Relaxed point defects in Sn3O4 (P21/c)

Each is one defect in a periodic cell, named by the atoms that it adds and removes. Nearby atoms may have rearranged, and its site needn't be the most stable one. Unless it was free, the lattice is the bulk crystal's, which may come from another functional.

Mo in place of one Sn atom (MoO32Sn23, charge +2), loosely relaxed in r2SCAN+rVV10:
56
Lattice="0 -9.6865 0 7.6651 -4.8433 5.7166 -8.6182 -4.8433 5.745" pbc="T T T"
O 0.638 -8.281 1.196
O 0.706 -3.403 1.305
O -0.748 -10.611 1.502
O -0.911 -5.84 1.554
O -2.102 -8.154 2.829
O 1.653 -6.42 2.846
O -2.078 -3.241 2.81
Sn -0.174 -12.133 2.897
O 1.701 -11.255 2.895
Sn -0.225 -7.261 2.876
Sn -5.835 -9.674 4.03
Sn -5.861 -4.806 4.043
Sn 2.354 -9.677 4.083
O 0.462 -8.736 4.133
Sn 2.347 -4.872 4.069
O 0.477 -3.9 4.172
O -1.148 -11.11 4.394
O -1.163 -6.301 4.432
Sn -3.016 -12.075 4.505
Sn 5.103 -12.072 4.515
Sn -3.043 -7.245 4.523
Sn 5.086 -7.267 4.553
Mo -8.616 -14.526 5.744
O 5.917 -13.704 5.655
O -2.356 -13.627 5.701
O -6.728 -10.559 5.732
Sn -0.475 -9.685 5.726
O -2.365 -8.809 5.703
O 5.783 -8.811 5.722
Sn -0.475 -4.841 5.728
O 1.414 -10.563 5.751
O -6.867 -5.664 5.796
O 1.408 -5.741 5.754
Sn -6.03 -12.097 6.906
Sn 2.094 -12.126 6.932
Sn -6.05 -7.297 6.939
Sn 2.067 -7.294 6.948
O 0.214 -13.069 7.025
O 0.198 -8.258 7.056
O -1.425 -15.468 7.285
O -1.41 -10.633 7.32
Sn 4.914 -14.56 7.408
Sn -3.294 -14.495 7.388
Sn -3.303 -9.695 7.372
Sn 4.888 -9.696 7.423
O 1.13 -16.13 8.645
O -2.602 -12.947 8.609
Sn -0.723 -12.107 8.581
O 1.155 -11.215 8.625
O -2.651 -8.114 8.557
Sn -0.774 -7.238 8.557
O -0.037 -13.53 9.901
O -0.2 -8.762 9.949
O -1.651 -15.97 10.152
O -1.587 -11.089 10.256
Sn -0.95 -14.529 11.458

Mo in place of one Sn atom (MoO32Sn23, atomic moments summing to 1.8 μB), loosely relaxed in r2SCAN+rVV10:
56
Lattice="0 -9.6865 0 7.6651 -4.8433 5.7166 -8.6182 -4.8433 5.745" pbc="T T T"
O 0.649 -8.259 1.25
O 0.701 -3.402 1.297
O -0.875 -10.632 1.553
O -0.935 -5.814 1.556
O -2.137 -8.141 2.849
Sn -0.254 -7.274 2.849
O 1.63 -6.405 2.848
O -2.115 -3.279 2.844
O 1.672 -11.245 2.878
Sn -0.222 -2.414 2.856
Sn 2.317 -4.838 4.027
Sn -5.805 -9.689 4.071
Sn 2.337 -9.676 4.052
O 0.443 -8.733 4.137
Sn -5.822 -4.814 4.07
O 0.442 -3.879 4.152
O -1.158 -11.137 4.43
O -1.16 -6.302 4.434
Sn -3.037 -12.093 4.535
Sn 5.101 -12.104 4.545
Sn -3.043 -7.246 4.537
Sn 5.114 -7.219 4.532
O 5.765 -13.682 5.694
O -2.361 -13.649 5.727
O -6.74 -10.595 5.737
O 1.414 -10.562 5.735
Sn -0.474 -9.684 5.727
O -2.363 -8.808 5.72
O 5.793 -8.774 5.716
O 1.413 -5.719 5.728
Sn -0.474 -4.841 5.727
O -6.713 -5.688 5.76
Sn -6.063 -12.15 6.923
Sn 2.096 -12.124 6.917
Sn -6.049 -7.265 6.91
Sn 2.089 -7.277 6.919
O 0.212 -13.067 7.022
O 0.209 -8.231 7.023
O -1.39 -15.49 7.303
O -1.391 -10.636 7.317
Sn 4.874 -14.556 7.384
Sn -3.265 -14.531 7.429
Sn -3.285 -9.693 7.403
Sn 4.857 -9.68 7.382
O 1.167 -16.091 8.61
O -2.578 -12.963 8.606
Sn -0.694 -12.096 8.606
O 1.189 -11.229 8.606
O -2.62 -8.124 8.576
Sn -0.726 -7.269 8.597
O -0.013 -13.555 9.899
O -0.073 -8.738 9.9
O -1.648 -15.969 10.158
O -1.598 -11.11 10.204
Sn -0.95 -14.528 11.458
Mo -0.951 -9.685 11.458

Mo in place of one Sn atom (MoO32Sn23, charge -2, atomic moments summing to 2.2 μB), loosely relaxed in r2SCAN+rVV10:
56
Lattice="0 -9.6865 0 7.6651 -4.8433 5.7166 -8.6182 -4.8433 5.745" pbc="T T T"
O 0.706 -8.23 1.327
O 0.703 -3.398 1.306
O -0.948 -5.816 1.547
O -0.981 -10.677 1.566
O -2.116 -8.166 2.84
O -2.116 -3.347 2.847
Sn -0.252 -2.411 2.848
O 1.625 -11.203 2.886
Sn -0.243 -7.264 2.856
O 1.624 -6.337 2.883
Sn -5.774 -9.666 4.128
Sn 2.352 -9.664 4.081
Sn -5.772 -4.805 4.105
Sn 2.342 -4.806 4.08
O 0.461 -8.704 4.179
O 0.45 -3.856 4.17
O -1.182 -11.139 4.428
O -1.175 -6.287 4.419
Sn -3.07 -12.105 4.494
Sn 5.082 -12.116 4.496
Sn -3.06 -7.25 4.495
Sn 5.091 -7.23 4.471
O 5.737 -13.657 5.692
O -2.345 -13.633 5.715
O 1.395 -10.59 5.742
Sn -0.474 -9.684 5.727
O -2.343 -8.78 5.713
O 5.802 -8.77 5.693
O 1.398 -5.736 5.739
Sn -0.474 -4.842 5.727
O -6.75 -10.599 5.762
O -6.686 -5.713 5.762
O 0.228 -13.083 7.036
Sn -6.04 -12.141 6.983
Sn 2.112 -12.119 6.959
O 0.234 -8.229 7.025
Sn -6.03 -7.254 6.958
Sn 2.123 -7.265 6.961
O -1.399 -15.513 7.285
O -1.408 -10.665 7.275
Sn 4.825 -9.703 7.326
Sn -3.291 -14.563 7.374
Sn 4.824 -14.564 7.35
Sn -3.299 -9.706 7.373
Sn -0.696 -16.958 8.606
O 1.167 -16.022 8.607
O -2.572 -13.033 8.571
Sn -0.705 -12.105 8.598
O 1.168 -11.204 8.615
O -2.573 -8.166 8.568
O -0.001 -13.553 9.908
O 0.033 -8.692 9.888
O -1.651 -15.972 10.148
O -1.655 -11.139 10.126
Sn -0.951 -14.528 11.458
Mo -0.951 -9.685 11.458

Mo in place of one Sn atom (MoO32Sn23, charge -4, atomic moments summing to 2.3 μB), loosely relaxed in r2SCAN+rVV10:
56
Lattice="0 -9.6865 0 7.6651 -4.8433 5.7166 -8.6182 -4.8433 5.745" pbc="T T T"
O 0.728 -8.255 1.327
O 0.726 -3.422 1.331
O -0.99 -10.699 1.539
O -0.968 -5.848 1.513
O -2.101 -8.214 2.82
Sn -0.244 -7.286 2.836
O -2.08 -3.392 2.824
Sn -0.249 -2.407 2.843
O 1.614 -11.169 2.904
O 1.596 -6.315 2.896
Sn 2.39 -9.652 4.142
Sn 2.376 -4.808 4.122
Sn -5.74 -9.679 4.165
O 0.48 -8.7 4.187
Sn -5.755 -4.801 4.162
O 0.476 -3.841 4.185
Sn -3.112 -12.104 4.432
Sn 5.064 -12.127 4.431
O -1.205 -11.129 4.401
Sn -3.089 -7.248 4.44
Sn 5.076 -7.228 4.411
O -1.187 -6.284 4.382
O -2.318 -13.606 5.686
O 5.785 -13.613 5.68
Sn -0.47 -9.693 5.719
O 5.825 -8.752 5.667
O -2.308 -8.743 5.69
Sn -0.47 -4.849 5.719
O -6.765 -10.632 5.773
O 1.368 -10.643 5.75
O -6.726 -5.77 5.76
O 1.38 -5.776 5.753
Sn -6.015 -12.156 7.029
Sn 2.151 -12.137 7
O 0.265 -8.256 7.038
Sn -6.003 -7.256 7.008
Sn 2.172 -7.28 7.006
O 0.247 -13.101 7.058
O -1.416 -15.543 7.252
Sn -3.314 -14.574 7.315
Sn 4.813 -14.582 7.279
O -1.419 -10.684 7.252
Sn -3.331 -9.734 7.298
Sn 4.8 -9.704 7.274
O -2.537 -13.068 8.543
O -2.556 -8.214 8.534
O 1.138 -15.993 8.616
Sn -0.696 -12.098 8.605
O 1.161 -11.171 8.62
Sn -0.692 -7.292 8.595
O 0.028 -13.537 9.927
O 0.048 -8.685 9.899
O -1.665 -15.962 10.108
O -1.669 -11.127 10.112
Mo -0.947 -9.691 11.45
Sn -0.947 -14.535 11.45

Mo in place of one Sn atom (MoO32Sn23, charge +1, atomic moments summing to 0.9 μB), loosely relaxed in r2SCAN+rVV10:
56
Lattice="0 -9.6865 0 7.6651 -4.8433 5.7166 -8.6182 -4.8433 5.745" pbc="T T T"
O 0.633 -8.285 1.2
O 0.696 -3.397 1.296
O -0.843 -10.613 1.542
O -0.922 -5.838 1.551
O -2.122 -8.149 2.84
O 1.632 -6.419 2.836
O -2.103 -3.264 2.834
Sn -0.207 -12.106 2.871
O 1.681 -11.243 2.879
Sn -0.246 -7.271 2.865
Sn -5.82 -9.674 4.044
Sn 2.319 -4.849 4.032
Sn 2.347 -9.678 4.065
O 0.451 -8.738 4.127
Sn -5.822 -4.805 4.051
O 0.452 -3.884 4.156
O -1.157 -11.124 4.418
O -1.167 -6.299 4.431
Sn -3.029 -12.089 4.53
Sn 5.11 -12.099 4.541
Sn -3.049 -7.248 4.531
Sn 5.1 -7.249 4.551
O 5.845 -13.702 5.694
O -2.356 -13.639 5.728
O -6.735 -10.574 5.73
O 1.414 -10.563 5.738
Sn -0.474 -9.685 5.726
O -2.363 -8.807 5.716
O 5.787 -8.794 5.724
O 1.408 -5.73 5.726
Mo -8.615 -4.841 5.742
Sn -0.474 -4.841 5.728
O -6.793 -5.669 5.76
Sn -6.046 -12.117 6.905
Sn 2.1 -12.122 6.924
Sn -6.058 -7.272 6.914
Sn 2.081 -7.28 6.923
O 0.219 -13.07 7.024
O 0.208 -8.245 7.034
O -1.4 -15.485 7.299
O -1.398 -10.631 7.326
Sn 4.874 -14.565 7.404
Sn -3.267 -14.519 7.423
Sn -3.295 -9.692 7.39
Sn 4.871 -9.695 7.41
O 1.155 -16.106 8.62
O -2.58 -12.949 8.618
Sn -0.701 -12.097 8.59
O 1.175 -11.221 8.614
O -2.629 -8.127 8.576
Sn -0.741 -7.264 8.583
O -0.027 -13.532 9.904
O -0.105 -8.758 9.911
O -1.643 -15.975 10.159
O -1.58 -11.084 10.253
Sn -0.951 -14.528 11.458

Mo in place of one Sn atom (MoO32Sn23, charge -3, atomic moments summing to 1 μB), loosely relaxed in r2SCAN+rVV10:
56
Lattice="0 -9.6865 0 7.6651 -4.8433 5.7166 -8.6182 -4.8433 5.745" pbc="T T T"
Sn -0.025 -4.843 0.047
O 0.701 -8.228 1.242
O 0.729 -3.379 1.307
O -0.892 -10.588 1.54
O -0.903 -5.845 1.626
Sn -0.171 -12.061 2.836
O 1.746 -11.176 2.753
O 1.657 -6.332 2.844
O -2.038 -3.274 2.818
O -1.992 -8.238 2.924
Sn -0.12 -7.35 2.897
Sn -5.842 -9.653 4.143
Sn 2.47 -4.889 4.089
Sn -5.811 -4.75 4.103
O 0.735 -8.83 4.176
O 0.55 -3.815 4.183
Mo 2.525 -10.125 4.272
Sn 4.334 -7.985 4.285
Sn 4.951 -11.859 4.444
O -1.081 -11.093 4.403
Sn -2.98 -12.062 4.467
Sn -2.945 -7.221 4.53
O -1.014 -6.362 4.482
O -2.249 -13.593 5.633
Sn -0.398 -14.491 5.738
O 5.728 -13.45 5.699
Sn -0.4 -9.633 5.714
O -2.312 -8.784 5.739
O 5.805 -8.783 5.745
O -6.803 -5.685 5.718
O -6.759 -10.591 5.781
O 1.479 -5.704 5.779
O 1.474 -10.537 5.943
Sn -6.025 -7.239 6.824
Sn -5.996 -12.21 6.985
O 0.214 -8.166 7.032
Sn 2.143 -7.287 6.996
O 0.215 -13.074 7.12
Sn 2.104 -12.127 7.123
O -1.447 -15.493 7.225
Sn -3.377 -14.535 7.237
O -1.363 -10.659 7.243
Sn 4.885 -14.508 7.315
Sn 4.862 -9.705 7.364
Sn -3.227 -9.73 7.468
O -2.629 -13.089 8.516
Sn -0.763 -16.871 8.582
O 1.094 -15.949 8.596
O -2.649 -8.072 8.582
Sn -0.832 -12.086 8.675
O 1.109 -11.198 8.712
O -0.012 -8.587 9.881
O -0.05 -13.519 9.963
O -1.737 -10.937 10.027
O -1.711 -15.913 10.15
Sn -1.033 -9.626 11.352

Mo in place of one Sn atom (MoO32Sn23, charge -1, atomic moments summing to 2.5 μB), loosely relaxed in r2SCAN+rVV10:
56
Lattice="0 -9.6865 0 7.6651 -4.8433 5.7166 -8.6182 -4.8433 5.745" pbc="T T T"
O 0.678 -8.239 1.267
O 0.7 -3.358 1.265
O -0.839 -10.602 1.61
O -0.907 -5.799 1.599
O 1.828 -11.236 2.8
O 1.666 -6.343 2.834
Sn -0.149 -12.092 2.859
O -2.024 -8.206 2.91
Sn -0.176 -7.273 2.86
O -2.038 -3.27 2.852
Sn -5.837 -4.778 4.039
Mo 2.268 -9.813 4.106
Sn -5.842 -9.658 4.113
Sn 2.443 -4.879 4.078
O 0.621 -8.675 4.234
O 0.539 -3.829 4.182
Sn 4.496 -7.845 4.291
O -1.069 -11.099 4.426
O -1.082 -6.31 4.444
Sn -2.972 -12.044 4.51
Sn 5.049 -12.047 4.527
Sn -2.983 -7.24 4.527
Sn -0.433 -14.496 5.725
O -2.317 -13.629 5.657
O 5.773 -13.567 5.747
Sn 7.621 -9.664 5.719
O -2.347 -8.79 5.747
O 5.706 -8.849 5.727
O -6.728 -5.68 5.72
O -6.779 -10.578 5.753
O 1.432 -10.522 5.83
Sn -0.463 -9.656 5.765
O 1.443 -5.705 5.756
Sn -6.02 -7.289 6.79
Sn -6.054 -12.178 6.924
Sn 2.045 -12.13 7.019
Sn 2.098 -7.265 6.957
O 0.166 -13.058 7.077
O 0.205 -8.208 7.051
O -1.411 -15.502 7.249
Sn -3.327 -14.579 7.279
O -1.43 -10.667 7.277
Sn 4.917 -14.572 7.386
Sn -3.286 -9.712 7.46
Sn 4.873 -9.696 7.451
O -2.644 -13.081 8.53
Sn -0.744 -16.901 8.598
O 1.135 -16.013 8.598
O 1.106 -11.206 8.636
O -2.638 -8.1 8.595
Sn -0.826 -12.085 8.666
O -0.064 -13.547 9.911
O -0.028 -8.637 9.894
O -1.705 -11.049 10.118
O -1.696 -15.943 10.156
Sn -0.989 -9.696 11.394

Mo in place of one Sn atom (MoO32Sn23, charge +3, atomic moments summing to 0.8 μB), relaxed in r2SCAN+rVV10:
56
Lattice="0 -9.6865 0 7.6651 -4.8433 5.7166 -8.6182 -4.8433 5.745" pbc="T T T"
O 0.691 -8.245 1.296
O 0.687 -3.377 1.308
O -0.86 -10.636 1.601
O -0.983 -5.755 1.556
Sn -0.238 -7.191 2.777
Sn -0.342 -2.507 2.811
O 1.814 -11.15 2.879
O 1.629 -6.361 2.855
O -2.212 -3.281 2.888
O -1.996 -8.231 2.955
Sn 2.337 -4.813 4.029
Sn -5.847 -4.747 4.029
Mo 2.145 -9.983 4.134
Sn -5.825 -9.745 4.052
O 0.78 -8.781 4.186
O 0.461 -3.816 4.155
O -1.086 -11.1 4.426
Sn 5.047 -7.323 4.438
Sn 5.055 -12.047 4.543
Sn -2.973 -7.222 4.546
O -1.043 -6.372 4.472
Sn -3.051 -12.07 4.621
Sn -0.453 -14.521 5.738
O -2.35 -13.669 5.719
O 1.584 -10.684 5.695
O -6.778 -10.569 5.737
Sn 7.619 -9.67 5.69
O 5.75 -8.759 5.735
O -6.778 -5.702 5.693
O 1.454 -5.654 5.747
Sn 7.617 -4.817 5.683
O 5.749 -13.579 5.755
Sn -0.579 -9.687 5.785
O -2.412 -8.797 5.769
Sn -6.073 -7.399 6.565
Sn -6.054 -12.106 6.925
Sn 2.095 -7.245 6.906
O 0.224 -8.279 6.974
O 0.225 -13.096 7.078
Sn 2.154 -12.317 7.149
O -1.432 -15.545 7.246
O -1.458 -10.675 7.319
Sn -3.284 -14.563 7.398
Sn 4.901 -14.559 7.437
Sn 4.775 -9.667 7.38
Sn -3.354 -9.706 7.46
O 1.103 -16.091 8.565
O -2.542 -13.061 8.602
Sn -0.723 -12.086 8.63
O 1.15 -11.175 8.572
O -2.693 -8.107 8.604
Sn -0.78 -7.275 8.565
O -0.099 -8.72 9.841
O 0.038 -13.448 9.998
O -1.701 -15.939 10.133
O -1.753 -11.11 10.155
